Relaxed structures from a DFT study of the MnP-type NiSi(010) / 7 atomic planes of Ta-terminated rock-salt TaN(111) / MnP-type NiSi(010) junction

They can include metastable forms and reference structures, such as a clean host or a free molecule. Learned potentials proposed many of the starting structures, and made any amorphous part.

The stack (N30Ni87Si87Ta40), relaxed in r2SCAN under constraints:
244
Lattice="5.5084 0 0 0 15.4037 0 0 0 46" pbc="T T F"
Ni 4.01 0.414 6.5
Si 0.004 2.106 6.5
Ni 3.326 2.981 6.5
Si 1.823 4.673 6.5
Ni 4.01 5.548 6.5
Si 0.004 7.241 6.5
Ni 3.326 8.116 6.5
Si 1.823 9.808 6.5
Ni 4.01 10.683 6.5
Si 0.004 12.375 6.5
Ni 3.326 13.25 6.5
Si 1.823 14.942 6.5
Ni 0.572 0.495 8.179
Si 2.759 1.37 8.179
Ni 1.256 3.062 8.179
Si 4.577 3.937 8.179
Ni 0.572 5.629 8.179
Si 2.759 6.505 8.179
Ni 1.256 8.197 8.179
Si 4.577 9.072 8.179
Ni 0.572 10.764 8.179
Si 2.759 11.639 8.179
Ni 1.256 13.331 8.179
Si 4.577 14.206 8.179
Ni 4.01 0.414 9.857
Si 0.004 2.106 9.857
Ni 3.326 2.981 9.857
Si 1.823 4.673 9.857
Ni 4.01 5.548 9.857
Si 0.004 7.241 9.857
Ni 3.326 8.116 9.857
Si 1.823 9.808 9.857
Ni 4.01 10.683 9.857
Si 0.004 12.375 9.857
Ni 3.326 13.25 9.857
Si 1.823 14.942 9.857
Ni 0.567 0.49 11.515
Si 2.752 1.341 11.513
Ni 1.281 3.056 11.503
Si 4.617 3.952 11.512
Ni 0.59 5.652 11.544
Si 2.768 6.528 11.548
Ni 1.247 8.222 11.541
Si 4.573 9.073 11.542
Si 2.719 11.624 11.515
Ni 1.237 13.341 11.549
Si 4.582 14.2 11.499
Ni 0.559 10.775 11.55
Ni 3.381 2.946 13.131
Ni 3.281 13.262 13.147
Ni 4.018 0.371 13.179
Si 0.076 2.041 13.206
Si 1.877 4.648 13.178
Ni 4.038 5.554 13.197
Ni 3.319 8.154 13.239
Ni 3.972 10.701 13.18
Si 0.01 7.284 13.264
Si 1.708 9.771 13.335
Si 5.485 12.387 13.253
Si 1.77 14.961 13.261
Ni 0.606 5.615 14.747
Si 2.641 11.7 14.723
Si 2.811 1.4 14.754
Ni 1.367 3.096 14.793
Si 4.703 3.773 14.759
Si 2.714 6.498 14.778
Si 4.488 14.216 14.82
Si 4.535 9.128 14.912
Ni 0.596 0.562 14.984
Ni 1.179 8.171 15.039
Ni 0.48 10.905 15.022
Ni 1.163 13.413 14.953
Ni 4.144 5.317 16.182
Ni 3.763 10.726 16.39
Ni 3.098 13.172 16.67
Si 4.538 1.33 16.802
Si 5.2 12.377 16.754
Si 1.817 14.913 16.796
Ni 2.325 1.652 16.929
Si 2.605 3.887 16.934
Si 4.772 7.354 16.945
Si 2.301 9.055 16.937
Ni 5.172 14.598 16.908
Ni 0.181 3.254 16.957
Ni 2.545 6.887 17.021
Si 0.706 5.492 17.116
Ni 0.101 9.394 17.076
Si 1.742 11.363 17.078
Ta 0.736 0.939 18.893
Ta 3.798 5.534 18.919
Ta 1.028 13.23 18.857
Ta 3.576 14.892 18.88
Ta 3.686 2.553 19.025
Ta 3.77 8.624 19.044
Ta 3.763 11.712 18.957
Ta 0.975 7.161 19.076
Ta 1.079 4.084 19.249
Ta 1.124 10.165 19.313
N 5.412 14.765 20.097
N 5.485 2.461 20.214
N 5.505 11.814 20.2
N 2.919 0.978 20.317
N 5.493 5.61 20.311
N 2.911 13.309 20.259
N 3.044 4.098 20.43
N 3.099 7.106 20.41
N 0 8.618 20.365
N 3.094 10.226 20.408
Ta 1.904 11.761 21.436
Ta 1.775 14.884 21.431
Ta 1.873 2.539 21.452
Ta 1.938 5.646 21.46
Ta 1.973 8.684 21.48
Ta 4.873 0.902 21.574
Ta 4.838 13.299 21.599
Ta 4.875 4.001 21.686
Ta 4.92 7.078 21.731
Ta 4.906 10.252 21.692
N 3.638 14.839 22.645
N 3.735 2.442 22.714
N 3.711 11.794 22.705
N 3.755 5.56 22.782
N 3.807 8.669 22.792
N 1.249 1.042 22.896
N 1.378 4.084 22.923
N 1.398 10.218 22.938
N 1.282 13.294 22.856
N 1.43 7.159 22.956
Ta 0.145 14.853 23.922
Ta 0.129 2.617 23.99
Ta 0.24 5.64 23.976
Ta 0.241 8.674 23.976
Ta 0.185 11.754 23.966
Ta 3.143 13.311 24.149
Ta 3.122 0.938 24.159
Ta 3.187 4.017 24.193
Ta 3.219 7.122 24.248
Ta 3.222 10.261 24.191
N 1.954 14.825 25.187
N 5.015 1.03 25.33
N 2.058 2.507 25.254
N 2.089 5.576 25.329
N 2.17 8.689 25.302
N 2.045 11.815 25.255
N 5.117 4.117 25.436
N 5.187 7.128 25.415
N 5.155 10.199 25.403
N 5.092 13.274 25.35
Ta 3.928 14.818 26.354
Ta 3.989 5.638 26.529
Ta 1.286 0.996 26.574
Ta 4.184 2.553 26.641
Ta 4.169 8.658 26.601
Ta 1.416 10.23 26.635
Ta 4.068 11.715 26.553
Ta 1.401 4.017 26.706
Ta 1.361 7.215 26.67
Ta 1.301 13.34 26.706
Si 4.19 13.4 28.504
Ni 4.821 0.334 28.586
Ni 2.529 2.126 28.623
Ni 5.185 4.627 28.553
Si 0.175 11.45 28.646
Ni 2.406 11.856 28.611
Si 3.017 4.308 28.748
Si 4.865 6.962 28.673
Si 2.414 15.218 28.651
Si 0.292 2.398 28.756
Ni 0.827 8.675 28.831
Si 2.993 9.607 28.75
Ni 1.633 6.041 28.912
Ni 0.827 13.697 29.294
Si 2.125 7.664 30.45
Ni 4.294 8.436 30.449
Ni 4.292 3.288 30.52
Ni 3.68 5.909 30.464
Ni 3.752 10.981 30.547
Si 0.353 10.11 30.639
Ni 3.567 0.701 30.68
Si 0.335 5.023 30.661
Si 2.236 12.661 30.742
Si 0.271 15.356 30.711
Si 2.096 2.401 30.776
Ni 4.334 13.574 30.794
Si 3.09 4.318 32.205
Ni 1.588 6.032 32.24
Si 4.869 6.872 32.186
Ni 0.921 8.524 32.25
Si 3.142 9.413 32.198
Si 4.847 1.759 32.26
Ni 0.857 3.458 32.306
Ni 1.593 11.056 32.326
Si 4.917 11.92 32.279
Ni 0.889 13.647 32.296
Si 3.038 14.564 32.315
Ni 1.536 0.846 32.356
Ni 4.323 3.349 33.946
Si 0.323 5.06 33.939
Ni 3.648 5.898 33.917
Si 2.146 7.59 33.949
Ni 4.326 8.433 33.926
Ni 4.322 13.575 33.95
Ni 3.624 0.772 33.973
Si 2.148 2.488 33.959
Si 0.306 10.124 33.968
Ni 3.643 10.995 33.963
Si 2.147 12.705 33.955
Si 0.284 15.275 33.974
Ni 1.57 0.841 35.623
Si 4.892 1.716 35.623
Ni 0.886 3.408 35.623
Si 3.073 4.283 35.623
Ni 1.57 5.975 35.623
Si 4.892 6.85 35.623
Ni 0.886 8.543 35.623
Si 3.073 9.418 35.623
Ni 1.57 11.11 35.623
Si 4.892 11.985 35.623
Ni 0.886 13.677 35.623
Si 3.073 14.552 35.623
Ni 3.64 0.76 37.301
Si 2.137 2.452 37.301
Ni 4.324 3.327 37.301
Si 0.319 5.019 37.301
Ni 3.64 5.894 37.301
Si 2.137 7.586 37.301
Ni 4.324 8.461 37.301
Si 0.319 10.154 37.301
Ni 3.64 11.029 37.301
Si 2.137 12.721 37.301
Ni 4.324 13.596 37.301
Si 0.319 15.288 37.301
Ni 1.57 0.841 38.98
Si 4.892 1.716 38.98
Ni 0.886 3.408 38.98
Si 3.073 4.283 38.98
Ni 1.57 5.975 38.98
Si 4.892 6.85 38.98
Ni 0.886 8.543 38.98
Si 3.073 9.418 38.98
Ni 1.57 11.11 38.98
Si 4.892 11.985 38.98
Ni 0.886 13.677 38.98
Si 3.073 14.552 38.98

The stack (N30Ni88Si88Ta40), relaxed in r2SCAN under constraints:
246
Lattice="5.5084 0 0 0 15.4037 0 0 0 46" pbc="T T F"
Si 0.767 0.364 6.5
Ni 2.954 1.239 6.5
Si 4.457 2.931 6.5
Ni 2.27 3.806 6.5
Si 0.767 5.498 6.5
Ni 2.954 6.373 6.5
Si 4.457 8.066 6.5
Ni 2.27 8.941 6.5
Si 0.767 10.633 6.5
Ni 2.954 11.508 6.5
Si 4.457 13.2 6.5
Ni 2.27 14.075 6.5
Ni 5.025 1.32 8.179
Si 1.703 2.195 8.179
Ni 0.2 3.887 8.179
Si 3.521 4.762 8.179
Ni 5.025 6.455 8.179
Si 1.703 7.33 8.179
Ni 0.2 9.022 8.179
Si 3.521 9.897 8.179
Ni 5.025 11.589 8.179
Si 1.703 12.464 8.179
Ni 0.2 14.157 8.179
Si 3.521 15.032 8.179
Si 0.767 0.364 9.857
Ni 2.954 1.239 9.857
Si 4.457 2.931 9.857
Ni 2.27 3.806 9.857
Si 0.767 5.498 9.857
Ni 2.954 6.373 9.857
Si 4.457 8.066 9.857
Ni 2.27 8.941 9.857
Si 0.767 10.633 9.857
Ni 2.954 11.508 9.857
Si 4.457 13.2 9.857
Ni 2.27 14.075 9.857
Ni 5.027 1.334 11.535
Si 1.672 2.227 11.498
Ni 0.19 3.921 11.506
Si 3.51 4.768 11.517
Ni 5.011 6.473 11.545
Si 1.685 7.313 11.522
Ni 0.187 9.007 11.546
Si 3.523 9.877 11.547
Si 1.725 12.453 11.546
Ni 0.229 14.152 11.54
Si 3.535 15.022 11.545
Ni 5.039 11.581 11.551
Ni 2.94 1.317 13.11
Si 0.798 0.367 13.203
Si 4.443 2.996 13.187
Ni 2.264 3.839 13.22
Si 0.722 5.485 13.217
Ni 2.929 6.341 13.187
Ni 2.252 8.867 13.227
Si 0.783 10.544 13.21
Ni 2.992 11.487 13.197
Si 4.513 13.21 13.213
Ni 2.328 14.059 13.219
Si 4.443 8.083 13.293
Ni 4.989 1.386 14.724
Si 1.653 2.277 14.833
Ni 4.95 6.458 14.828
Si 1.64 7.205 14.836
Ni 5.067 11.512 14.784
Ni 0.381 14.159 14.787
Si 3.058 0.08 14.946
Ni 0.132 3.945 14.87
Si 3.333 9.978 14.924
Si 1.687 12.268 14.934
Si 3.452 4.749 15.009
Ni 0.131 8.945 15.133
Ni 3.652 13.405 15.38
Ni 2.927 6.477 16.653
Ni 1.594 10.563 16.734
Si 5.115 2.317 16.818
Si 1.465 4.819 16.766
Ni 4.085 0.261 16.946
Ni 3.044 3.303 16.898
Si 4.982 7.409 16.947
Ni 1.933 14.45 16.876
Si 1.969 1.349 17.005
Ni 4.839 4.974 17.018
Si 1.782 8.336 16.981
Ni 3.833 9.336 17.025
Si 5.289 13.812 16.985
Si 4.992 11.29 17.056
Si 2.781 12.391 17.136
Ta 0.687 0.218 18.937
Ta 0.864 3.226 18.887
Ta 0.837 6.405 18.894
Ta 0.506 9.423 18.943
Ta 0.766 12.508 18.947
Ta 3.623 1.769 19.052
Ta 3.399 4.834 19.074
Ta 3.38 7.872 19.143
Ta 3.35 10.965 19.128
Ta 3.434 14.1 19.12
N 4.506 3.326 20.154
N 4.497 6.333 20.167
N 4.463 12.537 20.178
N 4.495 0.201 20.254
N 1.451 4.805 20.324
N 4.38 9.438 20.322
N 1.352 10.934 20.343
N 1.411 14.075 20.326
N 1.274 1.723 20.427
N 1.316 7.926 20.38
Ta 2.511 0.217 21.341
Ta 2.529 3.21 21.373
Ta 2.51 6.375 21.414
Ta 2.447 9.412 21.402
Ta 2.507 12.496 21.457
Ta 5.041 1.774 21.628
Ta 5.063 4.816 21.59
Ta 5.005 7.838 21.652
Ta 4.995 11.04 21.657
Ta 5.048 14.052 21.666
N 0.658 0.189 22.731
N 0.696 3.312 22.695
N 0.698 6.33 22.68
N 0.581 9.447 22.75
N 0.709 12.537 22.68
N 3.12 4.804 22.828
N 3.043 14.063 22.847
N 2.992 1.714 22.897
N 3.004 7.921 22.897
N 3.005 10.938 22.882
Ta 4.162 0.199 23.911
Ta 4.214 3.211 23.921
Ta 4.204 6.412 23.925
Ta 4.169 12.477 23.949
Ta 4.147 9.435 23.987
Ta 1.194 1.755 24.12
Ta 1.254 4.839 24.175
Ta 1.191 7.876 24.163
Ta 1.172 11.041 24.204
Ta 1.19 14.034 24.237
N 2.349 3.317 25.234
N 2.385 6.325 25.198
N 2.427 12.528 25.151
N 2.29 0.176 25.252
N 4.83 4.813 25.255
N 2.25 9.447 25.254
N 4.715 14.05 25.323
N 4.746 1.714 25.399
N 4.712 7.918 25.41
N 4.704 10.925 25.424
Ta 0.351 3.287 26.449
Ta 0.321 6.379 26.434
Ta 0.267 0.151 26.457
Ta 0.303 9.417 26.503
Ta 0.078 12.482 26.525
Ta 2.935 1.743 26.631
Ta 3.195 4.828 26.634
Ta 3.014 14.033 26.64
Ta 2.865 7.846 26.683
Ta 2.837 11.025 26.69
Si 0.92 1.861 28.441
Si 4.218 2.961 28.521
Si 3.92 0.438 28.592
Ni 5.376 4.915 28.552
Si 1.919 5.915 28.596
Si 4.227 6.842 28.63
Ni 4.371 9.279 28.56
Si 1.732 12.902 28.572
Ni 5.124 13.99 28.63
Ni 0.659 10.948 28.68
Ni 1.768 15.204 28.702
Ni 2.107 3.688 28.844
Si 2.236 9.431 28.811
Si 4.096 11.933 28.759
Ni 0.773 7.773 28.924
Ni 0.049 0.847 30.197
Ni 3.57 5.307 30.443
Si 2.014 1.983 30.643
Si 0.248 9.502 30.568
Si 0.642 14.171 30.631
Si 0.367 4.273 30.653
Si 2.061 7.046 30.741
Ni 4.259 7.794 30.749
Ni 3.569 10.306 30.707
Si 2.047 11.974 30.744
Ni 3.32 0.092 30.79
Ni 4.142 2.739 30.793
Ni 4.219 12.865 30.853
Si 4.766 6.168 32.284
Ni 1.373 0.192 32.358
Si 4.697 1.041 32.364
Ni 0.709 2.765 32.38
Si 2.918 3.708 32.368
Ni 1.449 5.385 32.35
Ni 0.773 7.911 32.391
Si 2.979 8.766 32.36
Ni 1.437 10.412 32.357
Si 4.767 11.256 32.39
Si 2.903 13.884 32.375
Ni 0.761 12.934 32.467
Ni 3.473 0.099 34.038
Si 1.977 1.798 34.031
Ni 4.171 2.671 34.027
Si 0.178 4.375 34.03
Ni 3.514 5.244 34.031
Ni 4.199 7.778 34.033
Ni 4.183 12.917 34.043
Si 0.167 14.632 34.033
Si 2.017 6.938 34.055
Si 0.192 9.483 34.06
Ni 3.512 10.33 34.072
Si 2.03 12.024 34.079
Ni 1.432 0.176 35.72
Si 4.753 1.051 35.72
Ni 0.748 2.743 35.72
Si 2.935 3.618 35.72
Ni 1.432 5.31 35.72
Si 4.753 6.185 35.72
Ni 0.748 7.878 35.72
Si 2.935 8.753 35.72
Ni 1.432 10.445 35.72
Si 4.753 11.32 35.72
Ni 0.748 13.012 35.72
Si 2.935 13.887 35.72
Ni 3.502 0.094 37.399
Si 1.999 1.787 37.399
Ni 4.186 2.662 37.399
Si 0.181 4.354 37.399
Ni 3.502 5.229 37.399
Si 1.999 6.921 37.399
Ni 4.186 7.796 37.399
Si 0.181 9.489 37.399
Ni 3.502 10.364 37.399
Si 1.999 12.056 37.399
Ni 4.186 12.931 37.399
Si 0.181 14.623 37.399
Ni 1.432 0.176 39.077
Si 4.753 1.051 39.077
Ni 0.748 2.743 39.077
Si 2.935 3.618 39.077
Ni 1.432 5.31 39.077
Si 4.753 6.185 39.077
Ni 0.748 7.878 39.077
Si 2.935 8.753 39.077
Ni 1.432 10.445 39.077
Si 4.753 11.32 39.077
Ni 0.748 13.012 39.077
Si 2.935 13.887 39.077

The stack (N30Ni85Si85Ta40), relaxed in r2SCAN under constraints:
240
Lattice="5.5084 0 0 0 15.4037 0 0 0 46" pbc="T T F"
Ni 4.01 0.414 6.5
Si 0.004 2.106 6.5
Ni 3.326 2.981 6.5
Si 1.823 4.673 6.5
Ni 4.01 5.548 6.5
Si 0.004 7.241 6.5
Ni 3.326 8.116 6.5
Si 1.823 9.808 6.5
Ni 4.01 10.683 6.5
Si 0.004 12.375 6.5
Ni 3.326 13.25 6.5
Si 1.823 14.942 6.5
Ni 0.572 0.495 8.179
Si 2.759 1.37 8.179
Ni 1.256 3.062 8.179
Si 4.577 3.937 8.179
Ni 0.572 5.629 8.179
Si 2.759 6.505 8.179
Ni 1.256 8.197 8.179
Si 4.577 9.072 8.179
Ni 0.572 10.764 8.179
Si 2.759 11.639 8.179
Ni 1.256 13.331 8.179
Si 4.577 14.206 8.179
Ni 4.01 0.414 9.857
Si 0.004 2.106 9.857
Ni 3.326 2.981 9.857
Si 1.823 4.673 9.857
Ni 4.01 5.548 9.857
Si 0.004 7.241 9.857
Ni 3.326 8.116 9.857
Si 1.823 9.808 9.857
Ni 4.01 10.683 9.857
Si 0.004 12.375 9.857
Ni 3.326 13.25 9.857
Si 1.823 14.942 9.857
Ni 0.569 0.472 11.538
Si 2.743 1.331 11.523
Ni 1.264 3.049 11.508
Si 4.604 3.948 11.511
Ni 0.569 5.646 11.522
Si 2.749 6.514 11.526
Ni 1.258 8.229 11.521
Si 4.598 9.111 11.507
Ni 0.575 10.802 11.541
Si 2.767 11.644 11.535
Si 4.569 14.166 11.548
Ni 1.247 13.331 11.563
Ni 3.342 2.97 13.123
Ni 3.328 8.175 13.13
Ni 4.028 0.363 13.186
Si 0.038 2.057 13.222
Si 1.834 4.658 13.177
Ni 3.996 5.567 13.187
Si 5.483 7.291 13.193
Si 1.797 9.868 13.235
Ni 3.303 13.196 13.247
Ni 3.988 10.699 13.253
Si 0.025 12.356 13.293
Si 1.792 14.904 13.289
Si 2.777 1.418 14.714
Ni 0.542 5.657 14.715
Si 2.644 6.591 14.704
Ni 1.303 3.115 14.811
Si 4.613 3.859 14.761
Ni 1.253 8.317 14.771
Si 4.55 14.196 14.828
Si 4.594 9.058 14.861
Ni 0.585 0.527 14.982
Ni 0.592 10.783 15.032
Si 2.765 11.546 15.044
Ni 1.2 13.303 15.027
Ni 3.968 5.498 16.157
Ni 3.238 13.17 16.565
Si 4.525 1.377 16.732
Si 1.852 9.575 16.7
Ni 4.034 10.546 16.677
Si 2.38 4 16.835
Si 4.515 7.729 16.824
Si 0.012 12.247 16.817
Si 1.843 14.89 16.758
Ni 2.295 1.675 16.87
Ni 5.498 3.438 16.895
Ni 2.283 7.283 16.872
Ni 5.183 14.573 16.946
Si 0.53 5.775 17.021
Ta 3.5 5.829 18.763
Ta 3.345 8.956 18.822
Ta 3.492 12.027 18.819
Ta 3.452 15.182 18.807
Ta 0.612 1.262 18.854
Ta 3.515 2.786 18.912
Ta 0.666 10.551 18.886
Ta 0.696 7.449 18.953
Ta 0.871 13.582 18.983
Ta 0.875 4.337 19.149
N 5.121 9 20
N 5.195 5.916 20.139
N 5.176 12.079 20.072
N 5.261 15.114 20.084
N 5.291 2.792 20.161
N 2.731 7.377 20.188
N 2.694 10.55 20.159
N 2.781 13.638 20.196
N 2.912 1.263 20.317
N 2.854 4.341 20.299
Ta 1.601 8.986 21.238
Ta 1.729 2.761 21.324
Ta 1.685 5.873 21.294
Ta 1.639 12.089 21.252
Ta 1.68 15.19 21.321
Ta 4.729 1.249 21.531
Ta 4.623 7.495 21.485
Ta 4.6 10.498 21.46
Ta 4.647 13.579 21.511
Ta 4.672 4.374 21.57
N 3.393 8.987 22.473
N 3.452 12.046 22.523
N 3.525 5.942 22.616
N 3.549 15.131 22.63
N 3.575 2.789 22.652
N 1.047 7.416 22.715
N 1.062 10.551 22.688
N 1.205 4.302 22.8
N 1.109 13.643 22.757
N 1.223 1.278 22.862
Ta 5.485 5.787 23.812
Ta 5.404 9.018 23.762
Ta 5.428 12.093 23.782
Ta 0.023 2.784 23.896
Ta 5.501 15.194 23.863
Ta 2.915 7.518 24.032
Ta 2.913 10.494 23.974
Ta 2.964 13.564 24.038
Ta 2.991 4.369 24.074
Ta 3.013 1.262 24.158
N 1.732 9.015 25.005
N 1.794 12.049 25.045
N 1.867 5.916 25.104
N 4.865 7.418 25.11
N 1.919 2.802 25.211
N 4.813 10.556 25.191
N 4.866 13.571 25.244
N 1.91 15.111 25.195
N 4.949 4.369 25.334
N 4.989 1.265 25.354
Ta 3.74 6.006 26.329
Ta 1.062 7.496 26.372
Ta 3.933 8.99 26.405
Ta 1.067 10.488 26.378
Ta 3.667 11.985 26.363
Ta 3.998 2.848 26.458
Ta 1.224 4.338 26.548
Ta 1.106 13.566 26.462
Ta 3.961 15.092 26.465
Ta 1.201 1.22 26.646
Si 4.753 7.244 28.445
Si 2.814 10.121 28.433
Ni 4.587 1.221 28.495
Ni 2.438 2.612 28.487
Si 3.112 4.827 28.492
Ni 0.645 9.072 28.531
Si 4.766 12.755 28.491
Si 0.203 3.16 28.608
Ni 1.484 6.434 28.612
Ni 1.442 11.914 28.57
Si 2.567 0.142 28.665
Ni 0.538 14.59 28.691
Si 1.955 8.148 30.141
Ni 4.083 9.03 30.071
Si 0.1 10.769 30.079
Ni 3.46 11.7 30.132
Si 0.122 5.543 30.222
Ni 3.48 6.431 30.241
Si 1.891 13.455 30.199
Ni 4.031 14.269 30.223
Ni 4.13 3.828 30.274
Si 0.096 0.547 30.451
Ni 3.392 1.315 30.583
Si 1.925 2.976 30.591
Ni 0.687 9.153 31.81
Si 2.899 10.03 31.8
Ni 1.344 11.704 31.819
Si 2.876 4.896 31.935
Ni 1.359 6.601 31.895
Si 4.679 7.479 31.865
Si 4.642 12.573 31.862
Ni 0.644 4.077 32.034
Ni 0.635 14.235 31.987
Si 2.821 15.065 32.005
Ni 1.343 1.396 32.118
Si 4.715 2.352 32.055
Si 0.13 10.741 33.549
Ni 3.405 1.342 33.64
Si 0.097 5.688 33.614
Ni 3.422 6.527 33.581
Si 1.897 8.221 33.564
Ni 4.095 9.069 33.559
Ni 3.435 11.595 33.57
Si 1.907 13.255 33.614
Ni 4.09 14.135 33.641
Si 0.04 0.437 33.678
Si 1.951 3.082 33.659
Ni 4.118 3.966 33.654
Ni 1.346 1.44 35.285
Si 4.668 2.315 35.285
Ni 0.662 4.008 35.285
Si 2.849 4.883 35.285
Ni 1.346 6.575 35.285
Si 4.668 7.45 35.285
Ni 0.662 9.142 35.285
Si 2.849 10.017 35.285
Ni 1.346 11.709 35.285
Si 4.668 12.584 35.285
Ni 0.662 14.277 35.285
Si 2.849 15.152 35.285
Si 0.095 0.484 36.964
Ni 3.416 1.359 36.964
Si 1.913 3.051 36.964
Ni 4.1 3.926 36.964
Si 0.095 5.619 36.964
Ni 3.416 6.494 36.964
Si 1.913 8.186 36.964
Ni 4.1 9.061 36.964
Si 0.095 10.753 36.964
Ni 3.416 11.628 36.964
Si 1.913 13.321 36.964
Ni 4.1 14.196 36.964
Ni 1.346 1.44 38.643
Si 4.668 2.315 38.643
Ni 0.662 4.008 38.643
Si 2.849 4.883 38.643
Ni 1.346 6.575 38.643
Si 4.668 7.45 38.643
Ni 0.662 9.142 38.643
Si 2.849 10.017 38.643
Ni 1.346 11.709 38.643
Si 4.668 12.584 38.643
Ni 0.662 14.277 38.643
Si 2.849 15.152 38.643
